Relaxed structures from a DFT study of the Al-terminated θ-CuAl2(110) / L12 Al3Sc(111) junction

They can include metastable forms and reference structures, such as a clean host or a free molecule. Learned potentials proposed many of the starting structures, and made any amorphous part.

The stack (85 Al, 24 Cu and 15 Sc atoms), relaxed in r2SCAN under constraints:
124
Lattice="9.8046 0 0 -4.9023 8.5782 0 0 0 35" pbc="T T F"
Al 2.451 2.923 6.5
Al 7.353 2.923 6.5
Al 0 7.212 6.5
Al 4.902 7.212 6.5
Cu 1.226 0.779 7.237
Cu 3.677 0.779 7.237
Cu 6.128 0.779 7.237
Cu 8.579 0.779 7.237
Cu -1.226 5.068 7.237
Cu 1.226 5.068 7.237
Cu 3.677 5.068 7.237
Cu 6.128 5.068 7.237
Al 0 2.923 7.974
Al 4.902 2.923 7.974
Al -2.451 7.212 7.974
Al 2.451 7.212 7.974
Al 2.451 1.56 9.33
Al 7.353 1.56 9.33
Al 2.451 4.286 9.33
Al 7.353 4.286 9.33
Al 0 5.849 9.33
Al 4.902 5.849 9.33
Al 0 8.575 9.33
Al 4.902 8.575 9.33
Al 0 2.923 10.686
Al 4.902 2.923 10.686
Al -2.451 7.212 10.686
Al 2.451 7.212 10.686
Cu 1.226 0.783 11.433
Cu 3.678 0.777 11.416
Cu 6.128 0.776 11.413
Cu 8.577 0.787 11.418
Cu -1.225 5.07 11.413
Cu 1.226 5.069 11.416
Cu 3.675 5.06 11.416
Cu 6.128 5.063 11.436
Al 4.898 7.213 12.042
Al 2.452 2.925 12.062
Al 7.355 2.922 12.066
Al 0.003 7.212 12.083
Al 2.458 0.048 13.508
Al 7.353 0.041 13.503
Al -0.007 1.511 13.516
Al 4.905 1.475 13.516
Al 4.898 4.325 13.515
Al 0.002 4.366 13.515
Al -2.445 5.792 13.509
Al 2.447 5.8 13.505
Al 2.448 2.925 14.703
Al 7.35 2.914 14.696
Al 0.004 7.207 14.72
Al 4.891 7.21 14.67
Cu 3.677 0.749 15.739
Cu 8.602 0.739 15.701
Cu 1.214 0.759 15.749
Cu -1.23 5.087 15.742
Cu 3.695 5.1 15.701
Cu 6.111 5.085 15.748
Cu 6.142 0.775 15.755
Cu 1.236 5.07 15.752
Al -2.488 7.209 15.83
Al 2.473 7.21 15.847
Al -0.007 2.927 15.852
Al 4.893 2.915 15.852
Al -0.024 7.211 17.646
Al 2.447 2.946 17.721
Al 7.351 2.898 17.708
Sc 4.898 7.21 17.758
Al 7.326 0.1 18.042
Al 2.438 0.161 18.032
Al 0.004 1.495 18.048
Al 4.904 4.349 18.048
Al -2.466 5.683 18.032
Al 2.424 5.742 18.041
Sc 4.893 1.486 18.242
Sc -0.01 4.356 18.242
Sc -1.61 7.212 20.345
Al 0.79 0.035 20.373
Sc 8.137 1.519 20.388
Sc 3.235 4.329 20.39
Al 5.692 5.811 20.376
Al 3.287 7.212 20.382
Al 5.724 0.055 20.459
Al 3.234 1.486 20.454
Al 0.797 2.905 20.466
Al 5.699 2.941 20.465
Al -1.668 4.36 20.455
Al 0.822 5.791 20.458
Al 8.978 0.048 22.789
Al 4.067 0.06 22.8
Sc 1.612 1.483 22.792
Al 6.519 1.493 22.808
Al -0.834 2.922 22.807
Al 4.068 2.922 22.809
Al 1.615 4.352 22.807
Sc 6.515 4.36 22.792
Al -0.835 5.784 22.801
Al 4.076 5.798 22.787
Al -3.293 7.211 22.78
Sc 1.624 7.212 22.79
Al 2.433 0.062 25.185
Al 7.335 0.062 25.185
Al -0.018 1.491 25.185
Sc 4.884 1.491 25.185
Al 2.433 2.921 25.185
Al 7.335 2.921 25.185
Sc -0.018 4.351 25.185
Al 4.884 4.351 25.185
Al -2.469 5.78 25.185
Al 2.433 5.78 25.185
Al -0.018 7.21 25.185
Sc 4.884 7.21 25.185
Al 0.798 0.062 27.558
Al 5.701 0.062 27.558
Al 3.25 1.491 27.558
Sc 8.152 1.491 27.558
Al 0.798 2.921 27.558
Al 5.701 2.921 27.558
Al -1.653 4.351 27.558
Sc 3.25 4.351 27.558
Al 0.798 5.78 27.558
Al 5.701 5.78 27.558
Sc -1.653 7.21 27.558
Al 3.25 7.21 27.558

The stack (85 Al, 24 Cu and 15 Sc atoms), relaxed in r2SCAN under constraints:
124
Lattice="9.8046 0 0 -4.9023 8.5782 0 0 0 35" pbc="T T F"
Al 2.451 2.923 6.5
Al 7.353 2.923 6.5
Al 0 7.212 6.5
Al 4.902 7.212 6.5
Cu 1.226 0.779 7.237
Cu 3.677 0.779 7.237
Cu 6.128 0.779 7.237
Cu 8.579 0.779 7.237
Cu -1.226 5.068 7.237
Cu 1.226 5.068 7.237
Cu 3.677 5.068 7.237
Cu 6.128 5.068 7.237
Al 0 2.923 7.974
Al 4.902 2.923 7.974
Al -2.451 7.212 7.974
Al 2.451 7.212 7.974
Al 2.451 1.56 9.33
Al 7.353 1.56 9.33
Al 2.451 4.286 9.33
Al 7.353 4.286 9.33
Al 0 5.849 9.33
Al 4.902 5.849 9.33
Al 0 8.575 9.33
Al 4.902 8.575 9.33
Al 0 2.923 10.686
Al 4.902 2.923 10.686
Al -2.451 7.212 10.686
Al 2.451 7.212 10.686
Cu 1.231 0.788 11.405
Cu 3.685 0.792 11.424
Cu 6.12 0.787 11.427
Cu 8.571 0.78 11.422
Cu 6.125 5.046 11.427
Cu -1.228 5.068 11.405
Cu 1.23 5.07 11.411
Cu 3.68 5.053 11.444
Al 4.906 7.213 12.022
Al 2.442 2.918 12.086
Al 7.361 2.922 12.093
Al -0.004 7.213 12.065
Al 7.359 0.059 13.503
Al -0.008 1.571 13.459
Al 0.006 4.386 13.492
Al -2.451 5.772 13.497
Al 2.45 5.809 13.505
Al -2.445 8.569 13.457
Al 4.891 1.472 13.582
Al 4.906 4.344 13.561
Al 4.928 7.152 14.646
Al 7.241 2.913 14.741
Al 2.547 2.995 14.741
Al 0.027 7.215 14.7
Cu 3.656 0.743 15.739
Cu 6.136 0.738 15.749
Cu 8.618 0.777 15.71
Cu 4.897 2.921 15.745
Cu -1.234 5.066 15.726
Cu 1.224 5.127 15.734
Cu 6.117 5.097 15.733
Al 1.223 0.762 15.775
Al -0.03 2.991 15.814
Cu 3.693 5.109 15.774
Al -2.421 7.157 15.837
Al 2.513 7.23 15.819
Al 0.063 7.226 17.622
Al 2.464 2.921 17.692
Al 7.356 2.977 17.658
Sc 4.933 7.249 17.733
Al 4.915 4.345 17.932
Al 7.375 0.18 18.014
Al 2.482 5.703 18.019
Al -2.411 5.758 18.045
Al 2.533 0.061 18.08
Al -0.043 1.545 18.083
Sc 4.92 1.513 18.154
Sc 0.022 4.382 18.222
Al 4.127 5.816 20.329
Sc 1.625 7.22 20.326
Al 9.024 0.047 20.359
Al 4.104 0.078 20.425
Sc 1.676 1.531 20.368
Al 6.573 1.498 20.41
Al 4.112 2.959 20.397
Sc 6.573 4.335 20.35
Al 1.677 4.373 20.43
Al -0.813 5.806 20.44
Al -3.28 7.222 20.375
Al -0.786 2.93 20.455
Al 0.838 0.062 22.764
Al 5.748 0.075 22.771
Al 3.301 1.508 22.773
Sc 8.199 1.497 22.763
Al 0.845 2.936 22.783
Al 5.746 2.935 22.77
Al -1.609 4.366 22.782
Sc 3.304 4.371 22.753
Al 0.847 5.797 22.775
Al 5.74 5.808 22.759
Sc -1.611 7.227 22.763
Al 3.307 7.222 22.752
Al 2.48 0.077 25.155
Al 7.383 0.077 25.155
Al 0.029 1.507 25.155
Sc 4.931 1.507 25.155
Al 2.48 2.936 25.155
Al 7.383 2.936 25.155
Sc 0.029 4.366 25.155
Al 4.931 4.366 25.155
Al -2.422 5.796 25.155
Al 2.48 5.796 25.155
Al 0.029 7.226 25.155
Sc 4.931 7.226 25.155
Al 4.115 0.077 27.528
Al 9.017 0.077 27.528
Sc 1.664 1.507 27.528
Al 6.566 1.507 27.528
Al -0.787 2.936 27.528
Al 4.115 2.936 27.528
Al 1.664 4.366 27.528
Sc 6.566 4.366 27.528
Al -0.787 5.796 27.528
Al 4.115 5.796 27.528
Al -3.239 7.226 27.528
Sc 1.664 7.226 27.528

The stack (82 Al, 24 Cu and 14 Sc atoms), relaxed in r2SCAN under constraints:
120
Lattice="9.8046 0 0 -4.9023 8.5782 0 0 0 35" pbc="T T F"
Al 2.451 2.923 6.5
Al 7.353 2.923 6.5
Al 0 7.212 6.5
Al 4.902 7.212 6.5
Cu 1.226 0.779 7.237
Cu 3.677 0.779 7.237
Cu 6.128 0.779 7.237
Cu 8.579 0.779 7.237
Cu -1.226 5.068 7.237
Cu 1.226 5.068 7.237
Cu 3.677 5.068 7.237
Cu 6.128 5.068 7.237
Al 0 2.923 7.974
Al 4.902 2.923 7.974
Al -2.451 7.212 7.974
Al 2.451 7.212 7.974
Al 2.451 1.56 9.33
Al 7.353 1.56 9.33
Al 2.451 4.286 9.33
Al 7.353 4.286 9.33
Al 0 5.849 9.33
Al 4.902 5.849 9.33
Al 0 8.575 9.33
Al 4.902 8.575 9.33
Al 0 2.923 10.686
Al 4.902 2.923 10.686
Al -2.451 7.212 10.686
Al 2.451 7.212 10.686
Cu 1.23 0.79 11.407
Cu 3.671 0.791 11.407
Cu 6.128 0.798 11.412
Cu 8.581 0.798 11.415
Cu 1.227 5.048 11.416
Cu 3.679 5.048 11.413
Cu -1.231 5.054 11.405
Cu 6.133 5.057 11.409
Al 0.01 7.211 12.074
Al 4.887 7.214 12.107
Al 2.452 2.922 12.241
Al 7.351 2.923 12.24
Al 7.365 0.004 13.462
Al -0.001 1.552 13.497
Al 4.899 1.555 13.488
Al -0.007 4.283 13.487
Al 4.895 4.296 13.495
Al 2.466 5.844 13.463
Al -2.449 5.852 13.484
Al -2.454 8.573 13.485
Al -0.068 7.211 14.785
Al 4.953 7.207 14.808
Al 2.431 2.9 15.013
Al 7.337 2.938 15.01
Cu 6.117 0.746 15.517
Cu 1.215 5.093 15.512
Cu 1.207 0.732 15.571
Cu 3.683 0.742 15.565
Cu 8.58 0.77 15.563
Cu -1.219 5.101 15.566
Cu 3.677 5.072 15.565
Cu 6.11 5.103 15.567
Al 2.428 7.208 16.206
Al 4.913 2.879 16.793
Al 0.012 2.958 16.79
Al -2.483 7.207 16.893
Al 7.357 1.393 17.643
Al 2.453 4.441 17.64
Al 4.834 5.838 17.625
Al 0.04 5.865 17.612
Al 0.038 8.548 17.612
Al 4.833 8.571 17.623
Sc 2.442 1.539 17.77
Sc 7.346 4.292 17.769
Al 8.136 0.017 19.934
Sc 5.68 1.557 19.943
Sc 0.778 4.277 19.942
Al 3.234 5.816 19.934
Sc -4.024 7.206 19.929
Al 0.858 7.207 19.888
Al 3.3 0.062 19.992
Al 0.778 1.45 20.013
Al 8.148 2.879 20.029
Al 3.246 2.954 20.03
Al 5.679 4.383 20.012
Al -1.603 5.772 19.991
Al 6.524 0.059 22.348
Al 1.623 5.776 22.349
Sc -0.817 7.206 22.343
Al 1.625 0.057 22.36
Sc -0.836 1.478 22.366
Al 4.077 1.488 22.366
Al 1.619 2.916 22.372
Al 6.522 2.916 22.372
Al -0.825 4.345 22.367
Sc 4.067 4.355 22.367
Al -3.277 5.778 22.36
Al 4.076 7.206 22.35
Al -0.014 0.059 24.748
Al 4.889 0.059 24.748
Sc 2.438 1.489 24.748
Al 7.34 1.489 24.748
Al -0.014 2.918 24.748
Al 4.889 2.918 24.748
Sc -2.465 4.348 24.748
Al 2.438 4.348 24.748
Al -0.014 5.778 24.748
Al 4.889 5.778 24.748
Al -2.465 7.207 24.748
Sc 2.438 7.207 24.748
Al 3.254 0.059 27.121
Al 8.156 0.059 27.121
Al 0.803 1.489 27.121
Sc 5.705 1.489 27.121
Al -1.648 2.918 27.121
Al 3.254 2.918 27.121
Sc 0.803 4.348 27.121
Al 5.705 4.348 27.121
Al -1.648 5.778 27.121
Al 3.254 5.778 27.121
Sc -4.099 7.207 27.121
Al 0.803 7.207 27.121

The stack (83 Al, 23 Cu and 15 Sc atoms), relaxed in r2SCAN under constraints:
121
Lattice="9.8046 0 0 -4.9023 8.5782 0 0 0 35" pbc="T T F"
Al 2.451 2.923 6.5
Al 7.353 2.923 6.5
Al 0 7.212 6.5
Al 4.902 7.212 6.5
Cu 1.226 0.779 7.237
Cu 3.677 0.779 7.237
Cu 6.128 0.779 7.237
Cu 8.579 0.779 7.237
Cu -1.226 5.068 7.237
Cu 1.226 5.068 7.237
Cu 3.677 5.068 7.237
Cu 6.128 5.068 7.237
Al 0 2.923 7.974
Al 4.902 2.923 7.974
Al -2.451 7.212 7.974
Al 2.451 7.212 7.974
Al 2.451 1.56 9.33
Al 7.353 1.56 9.33
Al 2.451 4.286 9.33
Al 7.353 4.286 9.33
Al 0 5.849 9.33
Al 4.902 5.849 9.33
Al 0 8.575 9.33
Al 4.902 8.575 9.33
Al 0 2.923 10.686
Al 4.902 2.923 10.686
Al -2.451 7.212 10.686
Al 2.451 7.212 10.686
Cu 1.23 0.756 11.408
Cu 3.707 0.775 11.41
Cu 6.138 0.767 11.438
Cu 8.565 0.762 11.376
Cu -1.238 5.097 11.38
Cu 1.232 5.077 11.406
Cu 3.683 5.069 11.414
Cu 6.117 5.086 11.438
Al 2.451 2.922 12.107
Al 7.337 2.92 12.167
Al 0.043 7.202 12.229
Al 4.867 7.225 12.215
Al 2.542 0.067 13.423
Al -0.081 1.58 13.386
Al -0.086 4.23 13.373
Al 7.379 0.011 13.548
Al 5.006 1.521 13.546
Al 4.959 4.296 13.523
Al -2.442 5.754 13.493
Al 2.516 5.875 13.469
Al 2.952 2.914 14.793
Al 7.289 2.924 14.961
Al 0.05 7.246 15.022
Al 4.742 7.192 15.019
Cu -2.521 7.268 15.426
Cu 8.636 0.864 15.589
Al 1.259 0.995 15.575
Al 1.238 4.827 15.568
Cu -1.174 5.008 15.557
Cu 6.135 5.047 15.643
Cu 6.201 0.75 15.699
Cu 3.742 0.814 15.663
Cu 3.676 5.052 15.651
Al 2.53 7.207 17.055
Al 0.009 2.949 17.374
Sc 4.956 2.945 17.52
Al 7.424 1.522 17.718
Al -2.393 4.38 17.689
Al 4.953 5.815 17.715
Al 4.966 0.086 17.762
Al 2.516 1.551 17.82
Al 2.495 4.33 17.813
Al -2.399 7.233 17.842
Sc 0.058 0.068 17.892
Sc 0.059 5.835 17.878
Al 8.2 0.126 20.135
Al 5.759 1.561 20.084
Sc -1.552 2.961 20.067
Al 3.357 2.969 20.112
Al 5.755 4.376 20.07
Al -1.6 5.8 20.146
Sc 3.301 5.871 20.101
Sc 3.319 0.084 20.169
Al 0.886 1.541 20.158
Al 0.882 4.409 20.153
Al -4.045 7.244 20.172
Al 0.87 7.273 20.164
Al 1.68 0.106 22.531
Sc 6.583 0.118 22.498
Al -0.765 1.535 22.505
Al 4.144 1.552 22.515
Sc 1.692 2.971 22.497
Al 6.581 2.968 22.496
Al -0.768 4.393 22.516
Al 4.141 4.39 22.501
Sc -3.225 5.816 22.495
Al 1.685 5.828 22.519
Al -0.764 7.247 22.528
Al 4.132 7.255 22.526
Sc 0.051 0.108 24.898
Al 4.953 0.108 24.898
Al 2.502 1.537 24.898
Al 7.405 1.537 24.898
Al 0.051 2.967 24.898
Sc 4.953 2.967 24.898
Al -2.4 4.397 24.898
Al 2.502 4.397 24.898
Sc 0.051 5.826 24.898
Al 4.953 5.826 24.898
Al -2.4 7.256 24.898
Al 2.502 7.256 24.898
Sc 3.319 0.108 27.271
Al 8.221 0.108 27.271
Al 0.868 1.537 27.271
Al 5.77 1.537 27.271
Sc -1.584 2.967 27.271
Al 3.319 2.967 27.271
Al 0.868 4.397 27.271
Al 5.77 4.397 27.271
Al -1.584 5.826 27.271
Sc 3.319 5.826 27.271
Al -4.035 7.256 27.271
Al 0.868 7.256 27.271

One of the parted halves (40 Al and 24 Cu atoms), relaxed in r2SCAN with the first 28 atoms held:
64
Lattice="9.8046 0 0 -4.9023 8.5782 0 0 0 35" pbc="T T F"
Al 2.451 2.923 6.5
Al 7.353 2.923 6.5
Al 0 7.212 6.5
Al 4.902 7.212 6.5
Cu 1.226 0.779 7.237
Cu 3.677 0.779 7.237
Cu 6.128 0.779 7.237
Cu 8.579 0.779 7.237
Cu -1.226 5.068 7.237
Cu 1.226 5.068 7.237
Cu 3.677 5.068 7.237
Cu 6.128 5.068 7.237
Al 0 2.923 7.974
Al 4.902 2.923 7.974
Al -2.451 7.212 7.974
Al 2.451 7.212 7.974
Al 2.451 1.56 9.33
Al 7.353 1.56 9.33
Al 2.451 4.286 9.33
Al 7.353 4.286 9.33
Al 0 5.849 9.33
Al 4.902 5.849 9.33
Al 0 8.575 9.33
Al 4.902 8.575 9.33
Al 0 2.923 10.686
Al 4.902 2.923 10.686
Al -2.451 7.212 10.686
Al 2.451 7.212 10.686
Cu 1.225 0.778 11.397
Cu 3.676 0.778 11.402
Cu 6.127 0.779 11.396
Cu 8.579 0.779 11.402
Cu -1.226 5.068 11.397
Cu 1.225 5.068 11.401
Cu 3.676 5.067 11.396
Cu 6.128 5.068 11.401
Al 2.451 2.923 12.162
Al 7.354 2.923 12.161
Al 0.001 7.212 12.162
Al 4.902 7.212 12.161
Al 2.447 0.021 13.465
Al 7.35 0.022 13.464
Al 0.003 1.535 13.465
Al 4.905 1.534 13.465
Al -0.004 4.31 13.465
Al 4.899 4.31 13.463
Al -2.448 5.825 13.464
Al 2.454 5.824 13.463
Al 2.451 2.922 14.92
Al 7.353 2.922 14.92
Al 0 7.211 14.92
Al 4.901 7.212 14.919
Cu 6.128 0.777 15.55
Cu 8.578 0.778 15.549
Cu 1.225 5.067 15.549
Cu 3.676 5.067 15.547
Cu 6.127 5.067 15.548
Cu 1.225 0.777 15.552
Cu 3.677 0.778 15.55
Cu -1.226 5.067 15.55
Al 0 2.922 15.977
Al 4.902 2.923 15.976
Al -2.451 7.211 15.975
Al 2.451 7.211 15.975

One of the parted halves (45 Al and 15 Sc atoms), relaxed in r2SCAN with the first 24 atoms held:
60
Lattice="9.8046 0 0 -4.9023 8.5782 0 0 0 35" pbc="T T F"
Al 2.433 0.062 25.185
Al 7.335 0.062 25.185
Al -0.018 1.491 25.185
Sc 4.884 1.491 25.185
Al 2.433 2.921 25.185
Al 7.335 2.921 25.185
Sc -0.018 4.351 25.185
Al 4.884 4.351 25.185
Al -2.469 5.78 25.185
Al 2.433 5.78 25.185
Al -0.018 7.21 25.185
Sc 4.884 7.21 25.185
Al 0.798 0.062 27.558
Al 5.701 0.062 27.558
Al 3.25 1.491 27.558
Sc 8.152 1.491 27.558
Al 0.798 2.921 27.558
Al 5.701 2.921 27.558
Al -1.653 4.351 27.558
Sc 3.25 4.351 27.558
Al 0.798 5.78 27.558
Al 5.701 5.78 27.558
Sc -1.653 7.21 27.558
Al 3.25 7.21 27.558
Al 7.334 0.037 17.928
Al 2.431 0.082 17.924
Al 0.009 1.488 17.917
Al 2.432 2.897 17.928
Al 7.334 2.939 17.923
Al 4.912 4.348 17.917
Al -2.471 5.754 17.927
Al 2.432 5.799 17.926
Al 0.008 7.206 17.923
Sc 4.894 1.487 18.097
Sc -0.007 4.348 18.097
Sc 4.894 7.207 18.096
Al 5.716 0.04 20.391
Al 0.813 0.08 20.39
Al 3.235 1.491 20.39
Al 0.815 2.9 20.39
Al 5.717 2.939 20.389
Al -1.667 4.349 20.39
Al 0.813 5.799 20.39
Al 5.716 5.759 20.391
Al 3.233 7.209 20.39
Sc 8.157 1.49 20.456
Sc 3.254 4.35 20.456
Sc -1.65 7.209 20.456
Al 4.071 0.064 22.805
Al 8.974 0.057 22.803
Sc 1.618 1.49 22.788
Al 6.516 1.491 22.804
Al -0.831 2.924 22.804
Al 4.071 2.916 22.804
Al 1.614 4.35 22.805
Sc 6.521 4.349 22.788
Al -0.83 5.776 22.804
Al 4.071 5.783 22.804
Al -3.288 7.209 22.805
Sc 1.618 7.209 22.789
